Relaxed structures: Pm-3m TmTl(100) on Fm-3m Ni(100)

4 cells of TmTl(100) on 9 of Ni(100), with [001] along [011]; the film is strained by −0.8% and −0.8% in the plane and +1.7% along its normal. The learned potential PET-MAD placed the film on the substrate, for up to three pairs of terminations. DFT then relaxed up to 6 Å on each side of the interface, with the rest of the substrate held and the rest of the film rigid, and the same atoms of each slab alone.

The strained slab of Pm-3m TmTl(100) alone (16 Tl and 16 Tm atoms), relaxed in r2SCAN+rVV10:
32
Lattice="7.3588 0 0 0 7.3588 0 0 0 26.88" pbc="T T F"
Tm 1.247 1.16 6.954
Tm 4.926 1.16 6.954
Tm 1.247 4.839 6.954
Tm 4.926 4.839 6.954
Tl 3.087 3 8.677
Tl 6.766 3 8.677
Tl 3.087 6.679 8.677
Tl 6.766 6.679 8.677
Tm 1.247 1.16 10.662
Tm 4.926 1.16 10.662
Tm 1.247 4.84 10.662
Tm 4.926 4.84 10.662
Tl 3.087 3 12.593
Tl 6.767 3 12.593
Tl 3.087 6.679 12.593
Tl 6.767 6.679 12.593
Tm 1.248 1.16 14.478
Tm 4.927 1.16 14.478
Tm 1.248 4.84 14.478
Tm 4.927 4.84 14.478
Tl 3.094 3.005 16.462
Tl 6.773 3.005 16.462
Tl 3.094 6.684 16.462
Tl 6.773 6.684 16.462
Tm 1.249 1.161 18.356
Tm 4.928 1.161 18.356
Tm 1.249 4.84 18.356
Tm 4.928 4.84 18.356
Tl 3.089 2.997 20.143
Tl 6.768 2.997 20.143
Tl 3.089 6.676 20.143
Tl 6.768 6.676 20.143

The interface (63 Ni, 16 Tl and 16 Tm atoms), relaxed in r2SCAN+rVV10:
95
Lattice="7.3588 0 0 0 7.3588 0 0 0 40.32" pbc="T T F"
Ni 0 0 7.149
Ni 2.453 0 7.149
Ni 4.906 0 7.149
Ni 0 2.453 7.149
Ni 2.453 2.453 7.149
Ni 4.906 2.453 7.149
Ni 0 4.906 7.149
Ni 2.453 4.906 7.149
Ni 4.906 4.906 7.149
Ni 1.226 1.226 8.884
Ni 3.679 1.226 8.884
Ni 6.132 1.226 8.884
Ni 1.226 3.679 8.884
Ni 3.679 3.679 8.884
Ni 6.132 3.679 8.884
Ni 1.226 6.132 8.884
Ni 3.679 6.132 8.884
Ni 6.132 6.132 8.884
Ni 0 0 10.618
Ni 2.453 0 10.618
Ni 4.906 0 10.618
Ni 0 2.453 10.618
Ni 2.453 2.453 10.618
Ni 4.906 2.453 10.618
Ni 0 4.906 10.618
Ni 2.453 4.906 10.618
Ni 4.906 4.906 10.618
Ni 1.226 1.226 12.353
Ni 3.679 1.226 12.353
Ni 6.132 1.226 12.353
Ni 1.226 3.679 12.353
Ni 3.679 3.679 12.353
Ni 6.132 3.679 12.353
Ni 1.226 6.132 12.353
Ni 3.679 6.132 12.353
Ni 6.132 6.132 12.353
Ni 0 0.006 14.09
Ni 2.446 0.009 14.085
Ni 4.914 0.009 14.085
Ni 0 2.454 14.082
Ni 2.448 2.454 14.09
Ni 4.911 2.454 14.09
Ni 0 4.902 14.091
Ni 2.446 4.9 14.085
Ni 4.914 4.9 14.085
Ni 1.212 1.244 15.84
Ni 3.679 1.244 15.815
Ni 6.148 1.244 15.84
Ni 1.212 3.667 15.839
Ni 3.679 3.667 15.814
Ni 6.147 3.667 15.839
Ni 1.212 6.135 15.814
Ni 3.68 6.136 15.774
Ni 6.147 6.135 15.814
Ni 2.482 4.938 17.478
Ni 4.878 4.938 17.478
Ni 2.481 7.334 17.479
Ni 4.878 7.334 17.479
Ni 0 2.456 17.593
Ni 2.477 2.457 17.566
Ni 4.882 2.457 17.565
Ni 0.001 4.933 17.565
Ni 0 7.339 17.565
Tm 3.68 6.141 19.608
Tl 1.534 0.929 19.662
Tl 5.827 0.929 19.661
Tl 1.534 3.995 19.663
Tl 5.828 3.995 19.662
Tm 3.681 2.465 21.417
Tm 0.002 6.144 21.419
Tm 0.001 2.463 21.962
Tl 1.963 0.505 23.429
Tl 5.396 0.503 23.427
Tl 1.96 4.425 23.434
Tl 5.399 4.426 23.431
Tm 0.001 2.465 25.403
Tm 3.68 2.465 25.403
Tm 0.001 6.145 25.403
Tm 3.68 6.145 25.403
Tl 1.841 0.625 27.288
Tl 5.52 0.625 27.288
Tl 1.841 4.305 27.288
Tl 5.52 4.305 27.288
Tm 3.678 2.464 29.242
Tm 7.358 2.464 29.242
Tm 3.678 6.143 29.242
Tm 7.358 6.143 29.242
Tl 1.84 0.625 31.309
Tl 5.519 0.625 31.309
Tl 1.84 4.304 31.309
Tl 5.519 4.304 31.309
Tm 3.676 2.458 33.133
Tm 7.355 2.458 33.133
Tm 3.676 6.137 33.133
Tm 7.355 6.137 33.133

The strained slab of Pm-3m TmTl(100) alone (16 Tl and 16 Tm atoms), relaxed in r2SCAN+rVV10:
32
Lattice="7.3588 0 0 0 7.3588 0 0 0 26.88" pbc="T T F"
Tl 1.778 0.685 6.787
Tl 5.583 0.686 6.788
Tl 1.778 4.241 6.787
Tl 5.583 4.24 6.787
Tm 3.681 6.142 8.32
Tm 3.68 2.463 8.492
Tm 0.001 6.143 8.494
Tm 0.002 2.463 8.659
Tl 1.882 0.584 10.461
Tl 5.481 0.584 10.461
Tl 1.882 4.344 10.461
Tl 5.481 4.344 10.461
Tm 0.001 2.463 12.421
Tm 3.68 2.463 12.421
Tm 0.001 6.142 12.421
Tm 3.68 6.142 12.421
Tl 1.84 0.623 14.306
Tl 5.52 0.623 14.306
Tl 1.84 4.303 14.306
Tl 5.52 4.303 14.306
Tm 3.678 2.462 16.26
Tm 7.357 2.462 16.26
Tm 3.678 6.141 16.26
Tm 7.357 6.141 16.26
Tl 1.84 0.623 18.327
Tl 5.519 0.623 18.327
Tl 1.84 4.302 18.327
Tl 5.519 4.302 18.327
Tm 3.676 2.456 20.15
Tm 7.355 2.456 20.15
Tm 3.676 6.135 20.15
Tm 7.355 6.135 20.15
